Relaxed structures: Fr4ClBr3

In Fr4ClBr3, every Fr atom was replaced by Rb or Cs. Each began in the structure of Fr4ClBr3, and the atoms and the lattice relaxed within its symmetry.

Fr4ClBr3 (Pm-3m), relaxed in optB88-vdW (VASP):
{"group": "Pm-3m", "cell": {"a": 7.298}, "sites": [["Br", "3d", 0, 0, 0.5], ["Cl", "1b", 0.5, 0.5, 0.5], ["Fr", "1a", 0, 0, 0], ["Fr", "3c", 0, 0.5, 0.5]]}

Fr4ClBr3 (Pm-3m), relaxed in vdW-DF2 (VASP):
{"group": "Pm-3m", "cell": {"a": 7.481}, "sites": [["Br", "3d", 0, 0, 0.5], ["Cl", "1b", 0.5, 0.5, 0.5], ["Fr", "1a", 0, 0, 0], ["Fr", "3c", 0, 0.5, 0.5]]}

Fr4ClBr3 (Pm-3m), relaxed in r2SCAN+SOC (our DFT code):
{"group": "Pm-3m", "cell": {"a": 7.391}, "sites": [["Br", "3d", 0, 0, 0.5], ["Cl", "1b", 0.5, 0.5, 0.5], ["Fr", "1a", 0, 0, 0], ["Fr", "3c", 0, 0.5, 0.5]]}

Rb4ClBr3 (Pm-3m), relaxed in r2SCAN (our DFT code):
{"group": "Pm-3m", "cell": {"a": 6.857}, "sites": [["Br", "3d", 0, 0, 0.5], ["Cl", "1b", 0.5, 0.5, 0.5], ["Rb", "1a", 0, 0, 0], ["Rb", "3c", 0, 0.5, 0.5]]}

Rb4ClBr3 (Pm-3m), relaxed in optB88-vdW (VASP):
{"group": "Pm-3m", "cell": {"a": 6.791}, "sites": [["Br", "3d", 0, 0, 0.5], ["Cl", "1b", 0.5, 0.5, 0.5], ["Rb", "1a", 0, 0, 0], ["Rb", "3c", 0, 0.5, 0.5]]}

Rb4ClBr3 (Pm-3m), relaxed in vdW-DF2 (VASP):
{"group": "Pm-3m", "cell": {"a": 6.924}, "sites": [["Br", "3d", 0, 0, 0.5], ["Cl", "1b", 0.5, 0.5, 0.5], ["Rb", "1a", 0, 0, 0], ["Rb", "3c", 0, 0.5, 0.5]]}

Rb4ClBr3 (Pm-3m), relaxed in r2SCAN+SOC (our DFT code):
{"group": "Pm-3m", "cell": {"a": 6.856}, "sites": [["Br", "3d", 0, 0, 0.5], ["Cl", "1b", 0.5, 0.5, 0.5], ["Rb", "1a", 0, 0, 0], ["Rb", "3c", 0, 0.5, 0.5]]}

Cs4ClBr3 (Pm-3m), relaxed in r2SCAN (our DFT code):
{"group": "Pm-3m", "cell": {"a": 7.248}, "sites": [["Br", "3d", 0, 0, 0.5], ["Cl", "1b", 0.5, 0.5, 0.5], ["Cs", "1a", 0, 0, 0], ["Cs", "3c", 0, 0.5, 0.5]]}

Cs4ClBr3 (Pm-3m), relaxed in PBEsol (our DFT code):
{"group": "Pm-3m", "cell": {"a": 7.129}, "sites": [["Br", "3d", 0, 0, 0.5], ["Cl", "1b", 0.5, 0.5, 0.5], ["Cs", "1a", 0, 0, 0], ["Cs", "3c", 0, 0.5, 0.5]]}

Cs4ClBr3 (Pm-3m), relaxed in optB88-vdW (VASP):
{"group": "Pm-3m", "cell": {"a": 7.156}, "sites": [["Br", "3d", 0, 0, 0.5], ["Cl", "1b", 0.5, 0.5, 0.5], ["Cs", "1a", 0, 0, 0], ["Cs", "3c", 0, 0.5, 0.5]]}

Cs4ClBr3 (Pm-3m), relaxed in vdW-DF2 (VASP):
{"group": "Pm-3m", "cell": {"a": 7.322}, "sites": [["Br", "3d", 0, 0, 0.5], ["Cl", "1b", 0.5, 0.5, 0.5], ["Cs", "1a", 0, 0, 0], ["Cs", "3c", 0, 0.5, 0.5]]}

Cs4ClBr3 (Pm-3m), relaxed in r2SCAN+SOC (our DFT code):
{"group": "Pm-3m", "cell": {"a": 7.247}, "sites": [["Br", "3d", 0, 0, 0.5], ["Cl", "1b", 0.5, 0.5, 0.5], ["Cs", "1a", 0, 0, 0], ["Cs", "3c", 0, 0.5, 0.5]]}

Cs4ClBr3 (Pm-3m), relaxed in HSE06 (VASP):
{"group": "Pm-3m", "cell": {"a": 7.283}, "sites": [["Br", "3d", 0, 0, 0.5], ["Cl", "1b", 0.5, 0.5, 0.5], ["Cs", "1a", 0, 0, 0], ["Cs", "3c", 0, 0.5, 0.5]]}

Cs4ClBr3 (Pm-3m), held on the lattice of Fr4ClBr3, relaxed in r2SCAN (our DFT code):
{"group": "Pm-3m", "cell": {"a": 7.403}, "sites": [["Br", "3d", 0, 0, 0.5], ["Cl", "1b", 0.5, 0.5, 0.5], ["Cs", "1a", 0, 0, 0], ["Cs", "3c", 0, 0.5, 0.5]]}

Cs4ClBr3 (Pm-3m), held on the lattice of Fr4ClBr3, relaxed in PBEsol (our DFT code):
{"group": "Pm-3m", "cell": {"a": 7.272}, "sites": [["Br", "3d", 0, 0, 0.5], ["Cl", "1b", 0.5, 0.5, 0.5], ["Cs", "1a", 0, 0, 0], ["Cs", "3c", 0, 0.5, 0.5]]}

Cs4ClBr3 (Pm-3m), held on the lattice of Fr4ClBr3, relaxed in optB88-vdW (VASP):
{"group": "Pm-3m", "cell": {"a": 7.299}, "sites": [["Br", "3d", 0, 0, 0.5], ["Cl", "1b", 0.5, 0.5, 0.5], ["Cs", "1a", 0, 0, 0], ["Cs", "3c", 0, 0.5, 0.5]]}

Cs4ClBr3 (Pm-3m), held on the lattice of Fr4ClBr3, relaxed in vdW-DF2 (VASP):
{"group": "Pm-3m", "cell": {"a": 7.482}, "sites": [["Br", "3d", 0, 0, 0.5], ["Cl", "1b", 0.5, 0.5, 0.5], ["Cs", "1a", 0, 0, 0], ["Cs", "3c", 0, 0.5, 0.5]]}

Cs4ClBr3 (Pm-3m), held on the lattice of Fr4ClBr3, relaxed in r2SCAN+SOC (our DFT code):
{"group": "Pm-3m", "cell": {"a": 7.392}, "sites": [["Br", "3d", 0, 0, 0.5], ["Cl", "1b", 0.5, 0.5, 0.5], ["Cs", "1a", 0, 0, 0], ["Cs", "3c", 0, 0.5, 0.5]]}

Cs4ClBr3 (Pm-3m), held on the lattice of Fr4ClBr3, relaxed in HSE06 (VASP):
{"group": "Pm-3m", "cell": {"a": 7.422}, "sites": [["Br", "3d", 0, 0, 0.5], ["Cl", "1b", 0.5, 0.5, 0.5], ["Cs", "1a", 0, 0, 0], ["Cs", "3c", 0, 0.5, 0.5]]}
